Relaxed surfaces of Li2Ag2Ge (R-3m)

Miller indices refer to the conventional cell with roughly a = 4.5 Å, c = 13.9 Å. A slab's termination, or an adsorbate's site, needn't be the most stable one. Unless it was free, the lattice is the bulk crystal's, which may come from another functional.

A (01-12) slab (6 Ag, 3 Ge and 6 Li atoms), relaxed in RPBE:
15
Lattice="4.5605 0 0 0 5.3843 0 0 0 24.0307" pbc="T T F"
Li 0 4.463 7.417
Ag 2.28 2.774 7.956
Ge 0 1.591 8.562
Ag 2.28 0.008 9.104
Li 0 3.942 10.086
Li 2.28 2.461 10.653
Ag 0 1.028 11.224
Ge 2.28 4.975 12.015
Ag 0 3.536 12.806
Li 2.28 2.103 13.378
Li 0 0.623 13.944
Ag 2.28 4.557 14.927
Ge 0 2.974 15.468
Ag 2.28 1.79 16.075
Li 0 0.102 16.613

A (01-12) slab with H added as an adsorbate (12 Ag, 6 Ge, 1 H and 12 Li atoms), relaxed in RPBE with the first 20 atoms held:
31
Lattice="4.5605 5.3843 0 -4.5605 5.3843 0 0 0 24.0307" pbc="T T F"
Li 0 4.463 6.167
Li 0 9.847 6.167
Ag -2.28 2.774 6.706
Ag 2.28 2.774 6.706
Ge 0 1.591 7.312
Ge 0 6.975 7.312
Ag -2.28 5.392 7.854
Ag 2.28 5.392 7.854
Li 0 3.942 8.836
Li 0 9.326 8.836
Li -2.28 7.846 9.403
Li 2.28 7.846 9.403
Ag 0 1.028 9.974
Ag 0 6.413 9.974
Ge -2.28 4.975 10.765
Ge 2.28 4.975 10.765
Ag 0 3.536 11.556
Ag 0 8.921 11.556
Li -2.28 7.488 12.128
Li 2.28 7.488 12.128
Li 0.06 0.594 12.774
Li -0.064 5.978 12.774
Ag 2.277 4.493 13.535
Ag -2.283 4.485 13.802
Ge -0.01 3 14.189
Ge 0.006 8.383 14.189
Ag -2.283 7.127 14.801
Ag 2.279 7.238 15.038
Li 0.371 5.388 15.566
Li 4.185 5.384 15.565
H 2.278 5.86 16.162

A (01-12) slab with H added as an adsorbate (12 Ag, 6 Ge, 1 H and 12 Li atoms), relaxed in RPBE with the first 20 atoms held:
31
Lattice="4.5605 5.3843 0 -4.5605 5.3843 0 0 0 24.0307" pbc="T T F"
Li 0 4.463 6.167
Li 0 9.847 6.167
Ag -2.28 2.774 6.706
Ag 2.28 2.774 6.706
Ge 0 1.591 7.312
Ge 0 6.975 7.312
Ag -2.28 5.392 7.854
Ag 2.28 5.392 7.854
Li 0 3.942 8.836
Li 0 9.326 8.836
Li -2.28 7.846 9.403
Li 2.28 7.846 9.403
Ag 0 1.028 9.974
Ag 0 6.413 9.974
Ge -2.28 4.975 10.765
Ge 2.28 4.975 10.765
Ag 0 3.536 11.556
Ag 0 8.921 11.556
Li -2.28 7.488 12.128
Li 2.28 7.488 12.128
Li 0 5.998 12.721
Li 0 0.582 12.785
Ag -2.266 4.445 13.581
Ag 2.266 4.445 13.581
Ge 0 8.325 14.241
Ge 0 2.853 14.445
Ag -2.228 7.029 14.761
Ag 2.228 7.029 14.761
Li 0 5.407 15.42
Li 0 10.745 15.436
H 0 3.531 15.926

A (01-12) slab with CH3 added as an adsorbate (12 Ag, 1 C, 6 Ge, 3 H and 12 Li atoms), relaxed in RPBE with the first 20 atoms held:
34
Lattice="4.5605 5.3843 0 -4.5605 5.3843 0 0 0 24.0307" pbc="T T F"
Li 0 4.463 6.167
Li 0 9.847 6.167
Ag -2.28 2.774 6.706
Ag 2.28 2.774 6.706
Ge 0 1.591 7.312
Ge 0 6.975 7.312
Ag -2.28 5.392 7.854
Ag 2.28 5.392 7.854
Li 0 3.942 8.836
Li 0 9.326 8.836
Li -2.28 7.846 9.403
Li 2.28 7.846 9.403
Ag 0 1.028 9.974
Ag 0 6.413 9.974
Ge -2.28 4.975 10.765
Ge 2.28 4.975 10.765
Ag 0 3.536 11.556
Ag 0 8.921 11.556
Li -2.28 7.488 12.128
Li 2.28 7.488 12.128
Li 0.061 0.599 12.757
Li -0.062 5.984 12.758
Ag 2.28 4.508 13.535
Ag -2.281 4.478 13.78
Ge -0.012 3.006 14.193
Ge 0.011 8.392 14.193
Ag -2.281 7.131 14.79
Ag 2.278 7.224 15.106
Li 0.33 5.467 15.521
Li 4.235 5.473 15.518
C 2.284 5.917 16.979
H 3.077 5.164 17.166
H 1.371 5.36 17.269
H 2.406 6.693 17.75

A (01-12) slab with CH3 added as an adsorbate (12 Ag, 1 C, 6 Ge, 3 H and 12 Li atoms), relaxed in RPBE with the first 20 atoms held:
34
Lattice="4.5605 5.3843 0 -4.5605 5.3843 0 0 0 24.0307" pbc="T T F"
Li 0 4.463 6.167
Li 0 9.847 6.167
Ag -2.28 2.774 6.706
Ag 2.28 2.774 6.706
Ge 0 1.591 7.312
Ge 0 6.975 7.312
Ag -2.28 5.392 7.854
Ag 2.28 5.392 7.854
Li 0 3.942 8.836
Li 0 9.326 8.836
Li -2.28 7.846 9.403
Li 2.28 7.846 9.403
Ag 0 1.028 9.974
Ag 0 6.413 9.974
Ge -2.28 4.975 10.765
Ge 2.28 4.975 10.765
Ag 0 3.536 11.556
Ag 0 8.921 11.556
Li -2.28 7.488 12.128
Li 2.28 7.488 12.128
Li 0 5.999 12.718
Li -0.001 0.587 12.809
Ag -2.185 4.449 13.64
Ag 2.182 4.449 13.64
Ge -0.003 8.314 14.213
Ag -2.299 7.072 14.749
Ag 2.293 7.071 14.749
Ge -0.003 3.007 14.848
Li -0.002 5.612 15.441
Li -0.002 10.729 15.425
C -0.001 3.793 16.835
H -0.9 4.397 17.048
H 0.916 4.366 17.055
H -0.021 2.945 17.528

A (01-12) slab (12 Ag, 6 Ge and 12 Li atoms), relaxed in RPBE with the first 20 atoms held:
30
Lattice="4.5605 5.3843 0 -4.5605 5.3843 0 0 0 24.0307" pbc="T T F"
Li 0 4.463 6.167
Li 0 9.847 6.167
Ag -2.28 2.774 6.706
Ag 2.28 2.774 6.706
Ge 0 1.591 7.312
Ge 0 6.975 7.312
Ag -2.28 5.392 7.854
Ag 2.28 5.392 7.854
Li 0 3.942 8.836
Li 0 9.326 8.836
Li -2.28 7.846 9.403
Li 2.28 7.846 9.403
Ag 0 1.028 9.974
Ag 0 6.413 9.974
Ge -2.28 4.975 10.765
Ge 2.28 4.975 10.765
Ag 0 3.536 11.556
Ag 0 8.921 11.556
Li -2.28 7.488 12.128
Li 2.28 7.488 12.128
Li -0.004 0.626 12.706
Li 0.004 6.011 12.707
Ag -2.28 4.563 13.689
Ag 2.281 4.566 13.704
Ge 0.001 2.995 14.232
Ge 0.001 8.38 14.232
Ag -2.279 7.177 14.813
Ag 2.281 7.19 14.813
Li -0.022 0.122 15.368
Li 0.026 5.505 15.369
